Relaxed structures: Fm-3m TmN(100) on R-3c NdAlO3(01-12)

5 cells of TmN(100) on 2 of NdAlO3(01-12), with [031] along [2-201]; the film is strained by −0.4% and −1.2% in the plane and +0.5% along its normal. The learned potential PET-MAD placed the film on the substrate, for up to three pairs of terminations. DFT then relaxed up to 6 Å on each side of the interface, with the rest of the substrate held and the rest of the film rigid, and the same atoms of each slab alone.

The interface (20 Al, 50 N, 20 Nd, 60 O and 50 Tm atoms), relaxed in r2SCAN+rVV10:
200
Lattice="5.2762 5.3164 0 -5.2762 5.3164 0 0 0 57.6" pbc="T T F"
O -0.13 0.335 7.085
O -0.13 5.652 7.085
Nd -0.13 2.441 7.353
Nd -0.13 7.758 7.353
O -1.456 3.905 8.86
O 1.159 3.875 8.869
O 3.82 3.905 8.86
Al -0.136 5.244 8.88
Al 5.14 5.244 8.88
O 1.159 9.191 8.869
O 1.202 1.379 9.146
O 1.202 6.695 9.146
Al 2.506 2.703 9.222
O -1.438 6.719 9.151
O 3.838 6.719 9.151
Al 2.506 8.02 9.222
Nd -2.787 5.363 10.842
Nd 2.489 5.363 10.842
O -0.116 5.121 10.89
O -0.116 10.437 10.89
Nd -0.144 2.658 10.959
O -2.757 2.876 11.002
O 2.519 2.876 11.002
Nd -0.144 7.974 10.959
O 1.109 1.426 12.681
O -1.536 6.533 12.669
O 3.74 6.533 12.669
O 1.109 6.743 12.681
Al 2.517 2.658 12.846
Al -0.121 5.316 12.846
Al 5.155 5.316 12.846
Al 2.517 7.975 12.846
O -1.314 3.862 13.022
O -3.952 4.113 13.022
O 1.324 4.113 13.022
O -1.314 9.178 13.022
O -0.101 0.251 14.718
Nd -0.101 2.658 14.718
Nd -2.739 5.316 14.718
Nd 2.537 5.316 14.718
O -0.101 5.567 14.718
O -2.739 7.724 14.718
O 2.537 7.724 14.718
Nd -0.101 7.975 14.718
O 1.112 3.862 16.414
O -1.526 4.113 16.414
O 3.75 4.113 16.414
O 1.112 9.178 16.414
Al 2.558 2.658 16.591
Al -0.081 5.316 16.591
Al 5.196 5.316 16.591
Al 2.558 7.975 16.591
O -1.273 1.454 16.767
O -3.912 6.52 16.767
O 1.365 6.52 16.767
O -1.273 6.771 16.767
Nd -0.06 2.658 18.463
O -2.699 2.909 18.463
O 2.578 2.909 18.463
O -0.061 5.066 18.463
Nd -2.699 5.316 18.463
Nd 2.578 5.316 18.463
Nd -0.061 7.975 18.463
O -0.06 10.382 18.463
O 1.152 1.454 20.159
O -1.486 6.52 20.159
O 3.791 6.52 20.159
O 1.152 6.771 20.159
Al 2.605 2.667 20.307
Al 5.233 5.316 20.342
Al 2.596 7.967 20.322
Al -0.033 5.32 20.357
O -1.236 3.867 20.544
O -3.857 4.126 20.536
O 1.408 4.122 20.537
O -1.222 9.176 20.48
O -0.07 0.21 22.228
Nd 0.02 2.66 22.199
O 2.518 7.652 22.156
O -2.611 7.786 22.152
Nd -0.004 7.973 22.168
Nd -2.619 5.317 22.281
Nd 2.627 5.27 22.319
O 0.002 5.582 22.298
O -1.372 3.933 23.816
Al 2.615 7.931 23.9
Al -2.618 7.96 23.929
O 1.278 9.236 23.917
O 1.297 3.93 24.033
O 3.949 3.994 24.015
Al 0.019 0.069 24.124
O 1.352 1.387 24.076
O -1.312 1.421 24.18
Al -0.081 5.33 24.327
O -1.268 6.806 24.318
O 1.334 6.732 24.489
Nd -0.007 2.563 25.686
Nd 0.072 8.26 25.696
O -5.091 5.308 25.987
O -0.407 4.792 26.072
Tm -1.312 4.665 28.037
Tm -4.621 5.521 28.123
N -0.351 2.426 28.192
N 1.667 8.719 28.249
N -2.474 6.694 28.415
Tm 2.755 6.652 28.412
Tm 1.796 3.502 28.497
N 3.839 4.479 28.505
N 0.726 5.657 28.583
Tm -0.391 7.697 28.669
Tm -0.374 2.419 30.715
Tm -3.487 3.514 30.74
N 1.731 3.459 30.749
N 2.827 6.692 30.722
N -1.429 4.522 30.801
Tm 3.886 4.577 30.791
N -4.584 5.594 30.779
Tm 0.668 5.569 30.807
Tm -2.521 6.604 30.757
N -0.366 7.731 30.821
N -0.365 2.411 33.16
Tm 1.746 3.474 33.16
Tm -1.42 4.537 33.16
N 3.856 4.537 33.16
Tm -4.586 5.601 33.16
N 0.69 5.601 33.16
N -2.475 6.664 33.16
Tm 2.801 6.664 33.16
Tm -0.365 7.727 33.16
N 1.746 8.79 33.16
Tm -0.365 2.411 35.561
N 1.746 3.474 35.561
N -1.42 4.537 35.561
Tm 3.856 4.537 35.561
N -4.586 5.601 35.561
Tm 0.69 5.601 35.561
Tm -2.475 6.664 35.561
N 2.801 6.664 35.561
N -0.365 7.727 35.561
Tm 1.746 8.79 35.561
N -0.365 2.411 37.962
Tm 1.746 3.474 37.962
Tm -1.42 4.537 37.962
N 3.856 4.537 37.962
Tm -4.586 5.601 37.962
N 0.69 5.601 37.962
N -2.475 6.664 37.962
Tm 2.801 6.664 37.962
Tm -0.365 7.727 37.962
N 1.746 8.79 37.962
Tm -0.365 2.411 40.362
N 1.746 3.474 40.362
N -1.42 4.537 40.362
Tm 3.856 4.537 40.362
N -4.586 5.601 40.362
Tm 0.69 5.601 40.362
Tm -2.475 6.664 40.362
N 2.801 6.664 40.362
N -0.365 7.727 40.362
Tm 1.746 8.79 40.362
N -0.365 2.411 42.763
Tm 1.746 3.474 42.763
Tm -1.42 4.537 42.763
N 3.856 4.537 42.763
Tm -4.586 5.601 42.763
N 0.69 5.601 42.763
N -2.475 6.664 42.763
Tm 2.801 6.664 42.763
Tm -0.365 7.727 42.763
N 1.746 8.79 42.763
Tm -0.365 2.411 45.164
N 1.746 3.474 45.164
N -1.42 4.537 45.164
Tm 3.856 4.537 45.164
N -4.586 5.601 45.164
Tm 0.69 5.601 45.164
Tm -2.475 6.664 45.164
N 2.801 6.664 45.164
N -0.365 7.727 45.164
Tm 1.746 8.79 45.164
N -0.367 2.414 47.681
Tm 1.746 3.474 47.663
Tm -1.419 4.537 47.663
N 3.854 4.54 47.681
Tm -4.585 5.601 47.663
N 0.688 5.603 47.681
N -2.477 6.667 47.681
Tm 2.802 6.664 47.663
Tm -0.364 7.727 47.663
N 1.744 8.793 47.681
N 1.744 3.475 50.04
N -1.422 4.538 50.04
N -4.588 5.601 50.04
N 2.799 6.665 50.04
N -0.367 7.728 50.04
Tm -0.365 2.41 50.099
Tm 3.856 4.537 50.099
Tm 0.69 5.6 50.099
Tm -2.476 6.663 50.099
Tm 1.745 8.79 50.099

The strained slab of Fm-3m TmN(100) alone (50 N and 50 Tm atoms), relaxed in r2SCAN+rVV10:
100
Lattice="5.2762 5.3164 0 -5.2762 5.3164 0 0 0 35.84" pbc="T T F"
N -0.404 2.483 7.217
Tm 1.707 3.546 7.181
Tm -1.459 4.609 7.181
N 3.817 4.609 7.217
Tm -4.625 5.672 7.181
N 0.651 5.672 7.217
N -2.514 6.736 7.217
Tm 2.762 6.736 7.181
Tm -0.404 7.799 7.181
N 1.706 8.862 7.217
Tm -0.404 2.482 9.519
N 1.706 3.546 9.503
N -1.459 4.609 9.503
Tm 3.817 4.609 9.519
N -4.625 5.673 9.503
Tm 0.652 5.672 9.519
Tm -2.514 6.735 9.519
N 2.762 6.736 9.503
N -0.404 7.799 9.503
Tm 1.707 8.862 9.519
N -0.404 2.482 11.917
Tm 1.707 3.546 11.917
Tm -1.459 4.609 11.917
N 3.817 4.609 11.917
Tm -4.625 5.672 11.917
N 0.651 5.672 11.917
N -2.514 6.736 11.917
Tm 2.762 6.736 11.917
Tm -0.404 7.799 11.917
N 1.706 8.862 11.917
Tm -0.404 2.482 14.318
N 1.707 3.546 14.318
N -1.459 4.609 14.318
Tm 3.817 4.609 14.318
N -4.625 5.672 14.318
Tm 0.651 5.672 14.318
Tm -2.514 6.736 14.318
N 2.762 6.736 14.318
N -0.404 7.799 14.318
Tm 1.706 8.862 14.318
N -0.404 2.482 16.719
Tm 1.707 3.546 16.719
Tm -1.459 4.609 16.719
N 3.817 4.609 16.719
Tm -4.625 5.672 16.719
N 0.651 5.672 16.719
N -2.514 6.736 16.719
Tm 2.762 6.736 16.719
Tm -0.404 7.799 16.719
N 1.706 8.862 16.719
Tm -0.404 2.482 19.12
N 1.707 3.546 19.12
N -1.459 4.609 19.12
Tm 3.817 4.609 19.12
N -4.625 5.672 19.12
Tm 0.651 5.672 19.12
Tm -2.514 6.736 19.12
N 2.762 6.736 19.12
N -0.404 7.799 19.12
Tm 1.706 8.862 19.12
N -0.404 2.482 21.52
Tm 1.707 3.546 21.52
Tm -1.459 4.609 21.52
N 3.817 4.609 21.52
Tm -4.625 5.672 21.52
N 0.651 5.672 21.52
N -2.514 6.736 21.52
Tm 2.762 6.736 21.52
Tm -0.404 7.799 21.52
N 1.706 8.862 21.52
Tm -0.404 2.482 23.921
N 1.707 3.546 23.921
N -1.459 4.609 23.921
Tm 3.817 4.609 23.921
N -4.625 5.672 23.921
Tm 0.651 5.672 23.921
Tm -2.514 6.736 23.921
N 2.762 6.736 23.921
N -0.404 7.799 23.921
Tm 1.706 8.862 23.921
N -0.406 2.485 26.438
Tm 1.707 3.546 26.421
Tm -1.459 4.609 26.421
N 3.815 4.612 26.438
Tm -4.624 5.672 26.421
N 0.649 5.675 26.438
N -2.516 6.739 26.438
Tm 2.762 6.736 26.421
Tm -0.403 7.799 26.421
N 1.705 8.865 26.438
N 1.705 3.546 28.797
N -1.461 4.61 28.797
N -4.627 5.673 28.797
N 2.76 6.736 28.797
N -0.406 7.8 28.797
Tm -0.405 2.482 28.856
Tm 3.816 4.609 28.856
Tm 0.651 5.672 28.856
Tm -2.515 6.735 28.856
Tm 1.706 8.862 28.856
